Relaxed point defects in Ga10Sn2O19 (Cmc21)

Each is one defect in a periodic cell, named by the atoms that it adds and removes. Nearby atoms may have rearranged, and its site needn't be the most stable one. Unless it was free, the lattice is the bulk crystal's, which may come from another functional.

One O vacancy (Ga40O75Sn8, charge +2), loosely relaxed in r2SCAN:
123
Lattice="6.1717 0 8.0951 -6.1717 0 8.0951 3.0859 -15.9711 0" pbc="T T T"
O 0 -0.899 0.835
O 3.093 -13.708 1.078
Ga 1.467 -10.061 1.636
O 3.082 -11.204 1.999
O 0.001 -2.799 2.432
Ga 3.09 -12.915 2.789
Ga 3.09 -4.575 2.893
O -1.617 -0.691 3.057
O 1.617 -0.68 3.059
Sn 3.085 -7.822 3.182
O 1.498 -9 3.314
Ga 0.002 -1.17 3.645
O 1.566 -13.297 3.679
O 4.613 -13.299 3.677
O -1.6 -5.094 3.89
O 1.596 -5.086 3.893
Sn -0.007 -3.955 4.044
Ga 3.101 -0.824 4.19
Ga -0.012 -8.846 4.319
O -0.037 -15.105 4.883
O 6.215 -15.098 4.883
O 3.112 -7.078 4.997
O 3.006 -2.35 5.146
O -2.994 -2.356 5.155
O 0.003 -2.262 5.175
O -0.01 -7.198 5.262
Ga 1.342 -13.918 5.488
Ga 4.836 -13.915 5.488
Ga -1.656 -5.94 5.691
Ga 1.653 -5.927 5.697
Ga 4.558 -5.874 5.674
O 3.089 -13.017 6.034
O -0.075 -12.812 6.013
O 6.25 -12.802 6.011
O 0.008 -9.706 5.979
O 6.15 -9.688 5.981
O -0.005 -4.764 6.026
O -3.096 -4.933 6.427
O 3.092 -4.913 6.415
Ga -3.08 -3.084 6.79
Ga 3.081 -3.07 6.785
Ga -0.003 -3.034 6.934
O 1.57 -15.044 7.023
O 4.611 -15.043 7.025
Ga -0.03 -11.317 6.966
Ga 6.196 -11.302 6.96
O -1.544 -15.001 7.144
O 7.721 -14.998 7.145
Sn 0.002 -8.124 7.24
Sn 6.163 -8.102 7.238
O -1.579 -6.952 7.38
O 1.583 -6.952 7.376
O 4.598 -6.916 7.383
O -4.623 -2.87 7.808
O -1.559 -2.94 7.825
O 1.556 -2.932 7.818
O 4.626 -2.867 7.802
Sn -3.091 -12.154 7.919
Sn 3.083 -12.221 7.9
O 1.527 -10.998 7.913
O 4.642 -11 7.914
Ga 3.09 -15.33 8.014
O -1.539 -10.927 7.954
O 7.706 -10.92 7.951
Ga -3.084 -15.283 8.074
Ga 0.024 -15.1 8.127
Ga 6.155 -15.101 8.131
Ga -3.097 -7.094 8.374
Ga 3.092 -7.138 8.379
O -3.023 -0.815 8.822
O 3.027 -0.82 8.825
O 0.002 -0.93 8.851
O 0.02 -8.957 9.016
O 6.145 -8.952 9.01
O 3.094 -13.787 9.138
O 0.084 -13.569 9.083
O 6.113 -13.57 9.089
O -3.093 -8.751 9.31
O 3.086 -8.795 9.304
Ga -1.553 -1.913 9.519
Ga 1.555 -1.919 9.517
Ga -4.519 -1.812 9.457
Ga 4.521 -1.823 9.457
Ga -1.472 -10.071 9.735
Ga 1.464 -10.135 9.725
Ga 4.7 -10.127 9.722
O 3.084 -11.272 10.013
O 3.063 -6.265 10.029
O -3.07 -6.222 10.022
O -3.119 -3.008 10.147
O 3.119 -3.031 10.138
O 0.002 -3.063 10.213
O -0.031 -11.095 10.463
O 6.198 -11.086 10.465
Ga 0.002 -12.954 10.763
Ga 6.178 -12.948 10.766
Ga 3.091 -12.986 10.876
Ga 3.08 -4.607 10.969
O 1.562 -0.95 11.212
O -1.557 -0.935 11.207
Sn 3.079 -7.873 11.277
O 1.507 -9.071 11.417
O 4.654 -9.065 11.417
O -1.504 -9.008 11.406
O 1.536 -13.138 11.766
O 4.644 -13.138 11.768
O -1.583 -4.985 12.001
O 1.586 -4.99 12
Sn 0.004 -3.792 12.026
Ga 0.002 -0.682 12.111
Ga 3.075 -0.833 12.289
Ga 0.001 -8.832 12.413
O 3.089 -15.063 12.926
O 3.056 -7.094 13.081
O 0.002 -7.178 13.345
O 0.003 -2.215 13.274
Ga 1.573 -14.042 13.525
Ga 4.605 -14.047 13.524
Ga 1.609 -5.889 13.76
O 0.002 -4.727 14.105
O 3.088 -12.859 14.192
Ga 0.004 -3.025 14.987
O 1.561 -6.922 15.477

One Ga vacancy (Ga39O76Sn8, charge -3), loosely relaxed in r2SCAN:
123
Lattice="6.1717 0 8.0951 -6.1717 0 8.0951 3.0859 -15.9711 0" pbc="T T T"
O 0 -0.998 0.717
O 3.101 -13.887 1.153
Ga 1.512 -10.093 1.619
O 3.086 -11.424 1.947
O -0.011 -3.036 2.164
Ga 3.088 -13.074 2.873
Sn 3.079 -7.799 2.923
O -1.555 -0.873 3.069
O 1.553 -0.914 3.109
O 1.527 -9.051 3.319
O 4.653 -13.075 3.769
O 1.535 -13.02 3.788
O -1.553 -5.042 3.84
O 1.609 -4.943 3.897
Sn 0.004 -3.817 3.963
Ga -0.01 -0.678 4.029
Ga 3.083 -0.863 4.177
Ga 0.028 -8.811 4.291
O 6.178 -15.116 4.839
O -0.01 -15.023 4.781
O 3.081 -15.015 4.789
O 3.085 -7.086 4.828
O 0.033 -7.149 5.128
O -0.007 -2.196 5.185
O 3.1 -2.284 5.272
O -3.042 -2.106 5.292
Ga 4.671 -14.054 5.471
Ga 1.51 -14.021 5.473
Ga 1.634 -5.984 5.563
Ga 4.536 -5.979 5.571
Ga -1.639 -5.894 5.696
O 0.022 -4.705 5.95
O -0.086 -9.656 5.974
O 6.242 -9.667 5.968
O 0 -12.871 6.092
O 6.171 -12.891 6.077
O 3.09 -12.913 6.178
O -3.084 -4.766 6.156
O 3.079 -5.008 6.407
Ga 3.08 -3.179 6.81
Ga -3.081 -3.045 6.803
Ga -0.023 -11.29 6.909
Ga 6.188 -11.307 6.897
Ga -0.001 -3.059 6.9
O -1.521 -15.037 7.147
O 1.535 -15.03 7.146
O 4.64 -15.029 7.164
O 7.697 -15.035 7.161
Sn -0.168 -8.019 7.241
Sn 6.329 -8.028 7.234
O 1.575 -7.041 7.277
O 4.592 -7.038 7.28
O -1.575 -6.761 7.326
O -4.619 -2.959 7.824
O 1.544 -2.964 7.828
O 4.613 -3 7.835
O -1.541 -2.929 7.825
O 1.508 -10.951 7.912
O 4.664 -10.973 7.916
Ga -3.081 -15.358 8.041
Sn 3.078 -12.159 7.98
O 7.664 -11.056 7.966
O -1.505 -11.046 7.967
Ga 3.084 -15.296 8.079
Sn -3.089 -12.241 8.053
Ga 6.174 -15.155 8.221
Ga 0.004 -15.14 8.207
Ga 3.083 -7.145 8.277
O 3.083 -0.902 8.848
O -3.088 -0.875 8.859
O -0.004 -0.927 8.875
O -0.019 -8.945 8.979
O 6.18 -8.949 8.976
O 3.091 -13.746 9.224
O 0.042 -13.684 9.258
O 6.17 -13.73 9.31
O -3.096 -9.013 9.341
O 3.083 -8.781 9.268
Ga -4.596 -1.947 9.525
Ga -1.573 -1.93 9.533
Ga 1.562 -1.934 9.523
Ga 4.596 -1.95 9.516
Ga -1.528 -10.086 9.712
Ga 1.429 -10.053 9.675
Ga 4.738 -10.063 9.674
O 3.08 -6.259 9.944
O -3.082 -6.21 9.936
O 3.078 -11.226 10.016
O 3.08 -3.062 10.176
O -3.083 -3.031 10.179
O 0.008 -3.028 10.26
O -0.01 -11.059 10.428
O 6.173 -11.071 10.423
Ga 0 -12.876 10.844
Ga 3.077 -12.91 10.937
Ga 6.168 -12.884 10.876
Ga -3.083 -4.685 10.875
Ga 3.082 -4.652 10.984
Sn 3.085 -7.848 11.228
O -1.554 -0.916 11.218
O 1.555 -0.883 11.184
O -1.54 -9.049 11.412
O 1.492 -9.024 11.376
O 4.672 -9.029 11.374
O 1.539 -13.039 11.859
O 4.61 -12.994 11.873
O 1.548 -5.039 11.941
O -1.61 -4.939 11.998
Sn -0.008 -3.81 12.063
Ga 0.006 -0.673 12.135
Ga 3.089 -0.762 12.225
Ga -0.04 -8.812 12.383
O 3.089 -15.037 12.937
O 3.086 -7.05 12.995
O -0.041 -7.154 13.225
O 0.034 -2.197 13.294
Ga 1.517 -14.048 13.567
Ga 4.645 -14.015 13.574
Ga 1.64 -5.893 13.793
O -0.025 -4.709 14.05
O 3.079 -12.918 14.303
Ga -0.002 -3.062 15.011
O 1.575 -6.779 15.413

One Sn vacancy (Ga40O76Sn7, charge -4), loosely relaxed in r2SCAN:
123
Lattice="6.1717 0 8.0951 -6.1717 0 8.0951 3.0859 -15.9711 0" pbc="T T T"
O 0.005 -0.999 0.766
O 3.089 -13.86 1.206
Ga 1.445 -10.145 1.654
O 3.084 -11.328 1.982
O -0.003 -3.059 2.269
Ga 3.071 -4.689 2.845
Ga 3.086 -13.11 2.966
O 1.593 -0.979 3.111
O -1.579 -0.942 3.098
Sn 3.072 -7.964 3.165
O 1.56 -9.224 3.444
O 1.491 -12.889 3.822
O 4.681 -12.886 3.82
O -1.588 -4.989 3.904
O 1.595 -4.972 3.906
Ga 0.007 -0.615 3.929
Sn -0.005 -3.766 4.128
Ga -0.056 -8.899 4.249
Ga 3.107 -0.832 4.184
O 3.09 -14.868 4.468
O -0.012 -15.062 4.775
O 6.186 -15.059 4.771
O 3.076 -7.072 4.913
O 0.05 -7.278 5.19
O -3.086 -2.348 5.169
O 3.135 -2.332 5.205
O 0.007 -2.03 5.244
Ga 1.525 -13.985 5.496
Ga 4.645 -13.98 5.494
Ga 4.583 -5.975 5.625
Ga 1.555 -5.945 5.649
Ga -1.579 -5.97 5.673
O -0.458 -9.785 5.819
O -0.015 -4.801 5.943
O 0.001 -12.915 6.165
O 6.172 -12.902 6.159
O 3.083 -13.199 6.407
O -3.103 -5.018 6.412
O 3.097 -5.028 6.44
Ga -3.064 -3.172 6.772
Ga 3.071 -3.168 6.793
Ga 0.008 -11.303 6.895
Ga 6.169 -11.287 6.884
O 1.504 -15.177 7.084
O 4.665 -15.167 7.081
Ga 0.003 -2.198 7.117
O -1.522 -15.068 7.163
O 7.7 -15.056 7.158
Sn 0.053 -8.384 7.256
Sn 6.112 -8.386 7.292
O -1.574 -7.123 7.274
O 1.515 -7.003 7.326
O 4.655 -7.007 7.314
O 1.284 -10.192 7.667
O 4.897 -10.189 7.68
O -4.618 -2.981 7.791
O -1.547 -2.955 7.759
O 1.55 -2.957 7.771
O 4.628 -2.996 7.809
Ga 3.083 -14.536 7.861
O -1.494 -11.04 8
O 7.671 -11.022 7.984
Ga -3.085 -15.346 8.067
Sn -3.088 -12.229 8.095
Ga 0.033 -15.162 8.211
Ga 6.141 -15.147 8.198
Ga 3.083 -7.029 8.249
Ga -3.089 -7.253 8.299
O -0.001 -1.012 8.603
O -3.108 -0.903 8.883
O 3.113 -0.889 8.858
O -0.229 -8.734 9.185
O 3.092 -8.654 9.215
O 6.406 -8.726 9.213
O -0.084 -13.742 9.312
O 6.27 -13.736 9.307
O -3.089 -8.854 9.336
Ga -4.592 -1.983 9.524
Ga 4.595 -1.959 9.521
Ga -1.575 -1.927 9.47
Ga 1.576 -1.896 9.47
O 3.092 -14.16 9.599
Ga 1.517 -10.062 9.566
Ga 4.646 -10.08 9.578
Ga -1.445 -10.136 9.747
O 3.095 -6.168 9.929
O 3.079 -11.122 9.99
O -3.104 -6.347 9.985
O -3.074 -3.131 10.089
O 3.074 -3.062 10.12
O 0.003 -3.043 10.225
O 0.094 -11.082 10.341
O 6.079 -11.094 10.335
Ga 3.086 -12.834 10.803
Ga 0.057 -12.895 10.878
Ga 6.115 -12.905 10.881
Ga 3.095 -4.598 10.998
Sn 3.095 -7.809 11.151
O -1.55 -0.97 11.183
O 1.552 -0.939 11.177
O 1.503 -8.953 11.262
O 4.662 -8.984 11.269
O -1.557 -9.189 11.534
O 1.591 -12.959 11.899
O 4.581 -12.962 11.9
O -1.584 -5.014 11.973
O 1.572 -5.013 11.984
Sn -0.006 -3.797 12.028
Ga 0 -0.626 12.073
Ga 0.053 -8.844 12.337
Ga 3.075 -0.828 12.268
O 3.085 -15.067 12.985
O 3.092 -7.069 12.967
O -0.035 -7.2 13.257
O 0.015 -2.206 13.266
Ga 1.533 -14.018 13.564
Ga 4.639 -14.024 13.571
Ga 1.598 -6.002 13.745
O 0.43 -9.738 13.911
O -0.002 -4.755 14.067
O 3.087 -12.932 14.356
Ga 0.001 -3.046 14.974
O 1.562 -7.122 15.367

One Sn vacancy (Ga40O76Sn7, charge -3, atomic moments summing to 0.9 μB), loosely relaxed in r2SCAN:
123
Lattice="6.1717 0 8.0951 -6.1717 0 8.0951 3.0859 -15.9711 0" pbc="T T T"
O 0.011 -0.998 0.768
O 3.101 -13.834 1.216
Ga 1.443 -10.141 1.643
O 3.083 -11.326 1.975
O -0.002 -3.041 2.286
Ga 3.067 -4.702 2.842
Ga 3.085 -13.09 2.967
O 1.604 -0.958 3.109
O -1.584 -0.912 3.089
Sn 3.074 -7.974 3.167
O 1.552 -9.229 3.433
O 1.468 -12.92 3.78
O 4.706 -12.923 3.776
O -1.586 -4.983 3.907
O 1.595 -4.965 3.911
Ga 0.009 -0.617 3.92
Sn -0.006 -3.764 4.142
Ga -0.06 -8.887 4.245
Ga 3.115 -0.831 4.189
O 3.094 -14.858 4.439
O -0.038 -15.057 4.787
O 6.214 -15.056 4.787
O 3.075 -7.07 4.91
O 0.053 -7.275 5.191
O -3.081 -2.328 5.182
O 3.154 -2.314 5.228
O 0.014 -2.018 5.244
Ga 1.523 -14.007 5.477
Ga 4.651 -14.006 5.484
Ga 4.577 -5.971 5.624
Ga -1.579 -5.963 5.676
Ga 1.556 -5.936 5.652
O -0.475 -9.779 5.811
O -0.016 -4.795 5.952
O 0.025 -12.911 6.156
O 6.147 -12.902 6.154
O 3.082 -13.27 6.423
O -3.099 -5.007 6.412
O 3.094 -5.019 6.443
Ga -3.057 -3.163 6.779
Ga 3.071 -3.162 6.81
Ga 0.033 -11.286 6.865
Ga 6.14 -11.275 6.858
O 1.501 -15.267 7.019
O 4.674 -15.244 7.038
Ga 0.009 -2.17 7.117
Sn 0.057 -8.37 7.24
O -1.508 -14.941 7.258
O 7.697 -14.93 7.254
Sn 6.11 -8.373 7.27
O -1.573 -7.118 7.277
O 1.515 -6.99 7.329
O 4.654 -6.996 7.314
O 1.303 -10.175 7.634
O 4.877 -10.171 7.648
Ga 3.081 -14.697 7.814
O -4.615 -2.981 7.797
O 4.634 -3.006 7.824
O -1.537 -2.922 7.768
O 1.544 -2.932 7.784
O -1.46 -11.086 8.006
O 7.638 -11.068 7.99
Ga -3.081 -15.343 8.102
Sn -3.088 -12.215 8.067
Ga 0.074 -15.217 8.184
Ga 6.115 -15.178 8.2
Ga 3.083 -7.018 8.249
Ga -3.089 -7.253 8.298
O 0.004 -0.944 8.597
O -3.115 -0.918 8.891
O 3.129 -0.905 8.854
O -0.218 -8.754 9.171
O 3.089 -8.65 9.21
O 6.392 -8.744 9.193
O -3.089 -8.864 9.325
O 0.407 -13.851 9.375
O 5.779 -13.833 9.368
Ga 4.655 -10.053 9.549
Ga 1.512 -10.042 9.535
Ga -4.594 -2 9.538
Ga 4.603 -1.975 9.533
Ga -1.574 -1.932 9.49
Ga 1.58 -1.894 9.485
O 2.916 -14.113 9.569
Ga -1.446 -10.136 9.736
O 3.098 -6.169 9.934
O 3.082 -11.112 9.959
O -3.108 -6.358 9.987
O -3.07 -3.133 10.103
O 3.071 -3.054 10.141
O 0.005 -3.014 10.224
O 0.099 -11.112 10.295
O 6.074 -11.112 10.299
Ga 3.08 -12.745 10.844
Ga 0.095 -12.883 10.894
Ga 6.086 -12.894 10.874
Ga 3.097 -4.602 11
Sn 3.092 -7.814 11.149
O -1.539 -0.948 11.187
O 1.544 -0.903 11.174
O 1.503 -8.969 11.252
O 4.664 -8.99 11.258
O -1.55 -9.201 11.522
O 4.558 -12.956 11.907
O 1.61 -12.931 11.933
O -1.583 -5.016 11.966
O 1.569 -5.014 11.98
Sn -0.007 -3.803 12.022
Ga 0.002 -0.643 12.113
Ga 0.057 -8.841 12.332
Ga 3.072 -0.823 12.263
O 3.093 -7.065 12.964
O 3.087 -15.098 13.068
O -0.038 -7.208 13.261
O 0.024 -2.222 13.271
Ga 1.539 -14.001 13.589
Ga 4.638 -14.004 13.584
Ga 1.604 -5.998 13.745
O 0.445 -9.741 13.902
O -0.001 -4.765 14.064
O 3.093 -12.904 14.329
Ga 0.004 -3.074 14.981
O 1.563 -7.118 15.367

One interstitial O atom (Ga40O77Sn8, charge -2), loosely relaxed in r2SCAN:
125
Lattice="6.1717 0 8.0951 -6.1717 0 8.0951 3.0859 -15.9711 0" pbc="T T T"
Ga 2.986 -15.203 0.207
O -0.051 -1.131 0.414
O 2.449 -13.379 0.791
Ga 1.578 -10.058 1.557
O 3.201 -11.154 1.824
O -0.051 -3.181 1.943
O 3.459 -15.073 2.099
Ga 3.095 -13.246 2.594
Ga 3.099 -4.539 3.001
Sn 3.139 -7.774 3.088
O -1.536 -1.177 3.153
O 1.607 -9.018 3.252
O 1.39 -1.424 3.279
Ga -0.012 -0.209 3.49
O 1.549 -13.229 3.629
O 4.531 -12.983 3.757
Sn 0.095 -3.405 3.873
O -1.432 -4.814 4.003
O 1.551 -4.824 3.984
Ga 2.978 -0.939 4.222
Ga 0.124 -8.897 4.284
O 6.051 -15.163 4.803
O -0.042 -15.225 4.911
O 3.021 -15.117 4.937
O 3.113 -6.984 4.882
O -3.299 -2.506 5.13
O 0.082 -7.246 5.2
O 3.101 -2.457 5.181
Ga 4.563 -14.045 5.445
O -0.152 -2.275 5.416
Ga 1.471 -14.105 5.455
Ga -1.493 -5.868 5.653
Ga 1.624 -5.873 5.656
Ga 4.614 -5.845 5.674
O 0.242 -9.767 5.933
O 6.103 -9.742 5.882
O 0.013 -12.91 6.014
O 6.149 -12.941 6.087
O 3.072 -12.906 6.216
O 0.061 -4.936 6.293
O -3.008 -5.033 6.532
O 3.102 -4.996 6.479
Ga -3.059 -3.166 6.783
Ga 3.025 -3.155 6.822
Ga 0.152 -11.405 6.939
Ga 6.204 -11.362 6.894
Ga -0.029 -3.184 6.998
O 7.645 -15.118 7.14
O 4.538 -15.05 7.153
O 1.415 -14.977 7.234
O -1.678 -14.898 7.234
Sn 0.09 -8.175 7.189
Sn 6.23 -8.18 7.174
O -1.514 -7.052 7.306
O 1.689 -7.049 7.33
O 4.668 -6.976 7.306
Sn -3.011 -11.962 7.778
O -1.388 -10.82 7.821
O 7.734 -10.74 7.776
O -4.581 -3.001 7.786
O 4.556 -3.042 7.796
O 4.717 -10.953 7.935
O -1.596 -2.904 7.867
O 1.532 -2.927 7.873
O 1.612 -11.062 8.01
Ga 2.989 -15.347 8.068
Sn 3.224 -12.278 8.066
Ga 6.094 -15.107 8.173
Ga -0.137 -15.032 8.274
Ga -3.028 -6.962 8.302
Ga 3.18 -7.084 8.354
O 3.061 -0.827 8.931
O 0.124 -8.929 9.002
O 6.211 -8.887 9.009
O -0.055 -0.925 8.965
O -3.189 -0.77 8.983
O 5.734 -13.603 9.16
O -0.321 -13.459 9.196
O -3.029 -8.645 9.239
O 2.882 -13.826 9.297
O 3.19 -8.764 9.302
Ga -4.628 -1.996 9.443
Ga 4.537 -2.008 9.445
Ga -1.633 -1.891 9.558
Ga 1.538 -1.925 9.56
Ga 1.563 -10.116 9.721
Ga 4.794 -10.107 9.712
Ga -1.397 -10.046 9.681
O 3.26 -6.232 10.03
O -3.087 -6.132 9.991
O 3.186 -11.277 10.078
O -3.092 -3.068 10.11
O 3.052 -3.1 10.125
O -0.004 -3.051 10.328
O 6.295 -11.061 10.4
O 0.055 -10.978 10.521
Ga 6.196 -12.912 10.764
Ga -0.084 -12.828 10.872
Ga 3.077 -13.043 11.016
Ga 3.214 -4.589 11.077
O 1.541 -0.947 11.243
O -1.433 -8.917 11.322
Sn 3.207 -7.855 11.251
O -1.648 -0.937 11.253
O 4.75 -9.089 11.43
O 1.626 -9.034 11.414
O 1.463 -13.085 11.833
O 4.678 -13.079 11.837
O -1.527 -4.961 12.022
O 1.653 -5.027 12.002
Ga -0.05 -0.653 12.092
Sn 0.095 -3.761 12.156
Ga 0.064 -8.856 12.338
Ga 3.089 -0.955 12.302
O 3.041 -14.985 12.837
O 3.206 -7.006 13.01
O 0.083 -7.219 13.305
O -0.058 -2.112 13.33
Ga 1.456 -14.104 13.567
Ga 4.619 -14.059 13.565
Ga 1.662 -5.886 13.76
O 3.074 -12.808 14.112
O 0.062 -4.694 14.09
Ga -0.02 -2.655 15.119
O 1.613 -6.98 15.404

One interstitial Ga atom (Ga41O76Sn8, charge +3), loosely relaxed in r2SCAN:
125
Lattice="6.1717 0 8.0951 -6.1717 0 8.0951 3.0859 -15.9711 0" pbc="T T T"
O 0.029 -0.831 0.955
O 3.13 -13.72 1.091
Ga 1.447 -10.049 1.575
O 3.066 -11.208 1.898
O 0.048 -3.03 2.169
Ga 3.053 -12.891 2.818
Ga 3.081 -4.622 2.873
Sn 3.087 -7.838 3.133
O -1.56 -0.956 3.158
O 1.702 -0.907 3.243
O 1.511 -9.011 3.263
O 1.501 -13.041 3.72
O 4.612 -13.032 3.736
O -1.595 -4.993 3.878
O 1.597 -4.996 3.919
Sn -0.001 -3.822 3.956
Ga 0 -0.664 4.028
Ga -0.026 -8.833 4.214
O 6.163 -15.182 4.644
Ga 3.081 -1.1 4.674
O 3.091 -15.01 4.77
O -0.011 -15.137 4.863
O 3.087 -7.043 4.928
O -3.156 -2.439 5.081
O -0.025 -7.188 5.176
O 0.063 -2.199 5.16
Ga 1.508 -14.042 5.407
O 3.033 -2.668 5.377
Ga 4.59 -13.997 5.469
Ga -1.646 -5.914 5.62
Ga 1.613 -5.926 5.65
Ga 4.555 -5.927 5.663
O -0.056 -9.718 5.862
O 6.188 -9.744 5.873
O 6.164 -12.949 6.014
O -0.016 -4.728 5.984
O 3.07 -12.895 6.143
O -0.015 -12.978 6.177
O -3.1 -4.953 6.431
O 3.081 -5.077 6.617
Ga -3.102 -3.121 6.728
Ga -0.025 -11.321 6.83
Ga 6.163 -11.37 6.871
Ga -0.007 -3.033 6.87
O -1.587 -15.056 7.116
O 4.641 -15.088 7.096
O 7.681 -15.105 7.087
O 1.567 -15.038 7.122
Sn -0.041 -8.14 7.132
Ga 3.071 -3.28 7.09
Sn 6.19 -8.172 7.156
O 1.537 -6.993 7.29
O 4.628 -6.996 7.305
O -1.595 -6.946 7.298
O -4.619 -2.761 7.734
O -1.581 -2.758 7.723
Sn -3.117 -12.128 7.949
Sn 3.08 -12.103 7.932
O -1.513 -10.968 7.89
O 1.477 -10.939 7.866
O 4.667 -10.923 7.871
O 7.652 -10.936 7.886
O 1.469 -2.885 7.886
O 4.671 -2.871 7.877
Ga -0.011 -15.101 7.992
Ga -3.129 -15.286 8.084
Ga 3.107 -15.274 8.09
Ga 6.163 -15.095 8.194
Ga -3.098 -7.085 8.312
Ga 3.079 -7.01 8.262
O -0.034 -8.883 8.941
O 3.07 -0.807 8.91
O 6.179 -8.894 8.973
O -0.062 -0.828 9.039
O 6.207 -13.547 9.118
O -3.101 -0.695 9.081
O 3.047 -13.694 9.176
O -3.09 -8.75 9.24
O 3.063 -8.709 9.205
Ga -4.648 -1.996 9.505
Ga -1.555 -1.995 9.498
Ga -1.498 -10.016 9.618
Ga 1.474 -9.979 9.599
Ga 4.698 -10.023 9.646
Ga 1.548 -1.861 9.552
Ga 4.59 -1.859 9.554
O -0.002 -14.12 9.668
O 3.074 -6.183 9.943
O 3.075 -11.183 9.972
O -3.083 -6.235 9.981
O -3.097 -3.064 10.08
O 3.072 -3.041 10.073
O -0.001 -11.019 10.3
O -0.071 -3.022 10.266
O 6.146 -11.005 10.428
Ga -0.013 -15.618 10.748
Ga 6.158 -12.84 10.767
Ga 3.094 -12.861 10.901
Ga -0.006 -12.702 10.922
Ga 3.071 -4.572 10.969
Sn 3.063 -7.795 11.173
O 1.529 -0.94 11.241
O -1.515 -9.034 11.348
O 1.495 -8.996 11.313
O 4.634 -8.979 11.319
O -1.727 -0.907 11.335
O 1.546 -13.027 11.833
O 4.641 -13.048 11.807
O -1.614 -4.985 12.026
O 1.566 -5.007 11.969
Sn -0.012 -3.817 12.053
Ga -0.025 -0.666 12.122
Ga 0.001 -8.828 12.333
Ga 3.068 -0.87 12.283
O 3.058 -15.015 12.869
O 3.069 -7.047 12.991
O 0.002 -7.191 13.286
O -0.132 -2.196 13.256
Ga 4.639 -14.047 13.5
Ga 1.564 -14.004 13.563
Ga 1.617 -5.92 13.725
O 0.003 -4.724 14.086
O 3.079 -12.905 14.247
Ga -0.015 -3.027 14.968
O 1.568 -6.963 15.399

One interstitial Ga atom (Ga41O76Sn8, charge +1), loosely relaxed in r2SCAN:
125
Lattice="6.1717 0 8.0951 -6.1717 0 8.0951 3.0859 -15.9711 0" pbc="T T T"
O 0.032 -0.843 0.913
O 3.147 -13.724 1.078
Ga 1.454 -10.072 1.615
O 3.069 -11.213 1.934
O 0.074 -3.034 2.161
Ga 3.099 -12.915 2.818
Ga 3.082 -4.606 2.889
Sn 3.063 -7.842 3.153
O -1.532 -0.996 3.163
O 1.708 -0.898 3.218
O 1.505 -9.038 3.313
O 1.528 -13.125 3.658
O 4.676 -13.047 3.674
O -1.574 -5.011 3.897
O 1.6 -5.015 3.935
Sn 0.01 -3.825 3.95
Ga 0.029 -0.668 4.028
Ga -0.016 -8.969 4.324
Ga 3.087 -1.115 4.59
O -0.003 -15.168 4.816
O 6.17 -15.241 4.803
O 3.108 -15.018 4.771
O 3.087 -7.052 4.95
O -3.075 -2.486 5.08
O -0.015 -7.247 5.212
O 0.094 -2.215 5.169
O 3.093 -2.701 5.308
Ga 1.505 -14.052 5.386
Ga 4.629 -14.011 5.436
Ga -1.608 -5.955 5.659
Ga 1.589 -5.981 5.678
Ga 4.559 -5.939 5.677
O -0.006 -12.909 5.939
O 6.197 -9.757 5.917
O 6.173 -12.954 6.03
O -0.039 -9.848 5.958
O -0.006 -4.751 6.009
O 3.085 -12.887 6.133
O -3.073 -4.977 6.464
O 3.069 -5.1 6.628
Ga -3.081 -3.132 6.747
Ga 6.174 -11.4 6.908
Ga 0.001 -3.043 6.881
Ga 3.084 -3.283 7.031
O -1.551 -15.064 7.089
O 1.552 -15.07 7.082
O 4.637 -15.084 7.101
O 7.707 -15.088 7.101
Ga -0.01 -11.598 7.171
Sn -0.029 -8.266 7.183
Sn 6.196 -8.185 7.189
O -1.57 -7.013 7.323
O 1.528 -7.05 7.321
O 4.628 -7.006 7.331
O -4.601 -2.781 7.747
O -1.562 -2.782 7.748
Sn -3.092 -12.125 7.944
Sn 3.073 -12.1 7.93
O -1.565 -10.854 7.911
O 4.679 -10.934 7.906
O 7.659 -10.946 7.921
O 1.549 -10.824 7.884
O 1.501 -2.871 7.86
O 4.668 -2.88 7.862
Ga -3.088 -15.282 8.051
Ga 3.088 -15.272 8.052
Ga 0.003 -14.885 8.061
Ga 6.172 -15.084 8.168
Ga -3.077 -7.104 8.335
Ga 3.072 -7.031 8.291
O 0.021 -13.076 8.653
O 3.085 -0.793 8.928
O -0.026 -8.874 9.045
O 6.184 -8.905 9.009
O -0.034 -0.826 9.021
O -3.086 -0.649 9.017
O 6.198 -13.525 9.081
O 3.048 -13.703 9.158
O -3.106 -8.745 9.292
O 3.097 -8.707 9.259
Ga -4.608 -1.93 9.504
Ga -1.563 -1.926 9.503
Ga 1.564 -1.857 9.541
Ga 4.605 -1.862 9.543
Ga -1.476 -10.053 9.715
Ga 1.464 -10.025 9.691
Ga 4.705 -10.046 9.69
O 3.088 -11.193 10.008
O -3.086 -6.228 9.998
O 3.079 -6.185 9.971
O 3.086 -3.053 10.071
O -3.086 -3.049 10.087
O -0.073 -3.029 10.252
O 0.005 -11.017 10.449
O 6.156 -11.025 10.47
Ga 0.007 -12.901 10.582
Ga -0.008 -15.416 10.723
Ga 6.169 -12.877 10.757
Ga 3.076 -12.894 10.897
Ga 3.09 -4.568 10.998
Sn 3.101 -7.809 11.202
O 1.534 -1.001 11.261
O -1.71 -0.896 11.311
O -1.53 -9.019 11.409
O 1.525 -8.991 11.376
O 4.657 -9.01 11.377
O 4.636 -13.134 11.746
O 1.507 -13.058 11.764
O -1.603 -4.998 12.032
O 1.578 -4.989 11.997
Sn -0.012 -3.81 12.046
Ga -0.028 -0.663 12.117
Ga 3.087 -0.905 12.289
Ga 0.008 -8.868 12.367
O 3.063 -15.025 12.881
O 3.083 -7.043 13.012
O 0.01 -7.206 13.314
O -0.088 -2.203 13.268
Ga 4.659 -14.054 13.482
Ga 1.542 -14.014 13.528
Ga 1.626 -5.923 13.747
O 0.005 -4.734 14.105
O 3.078 -12.889 14.231
Ga 0.002 -3.028 14.98
O 1.58 -6.976 15.424
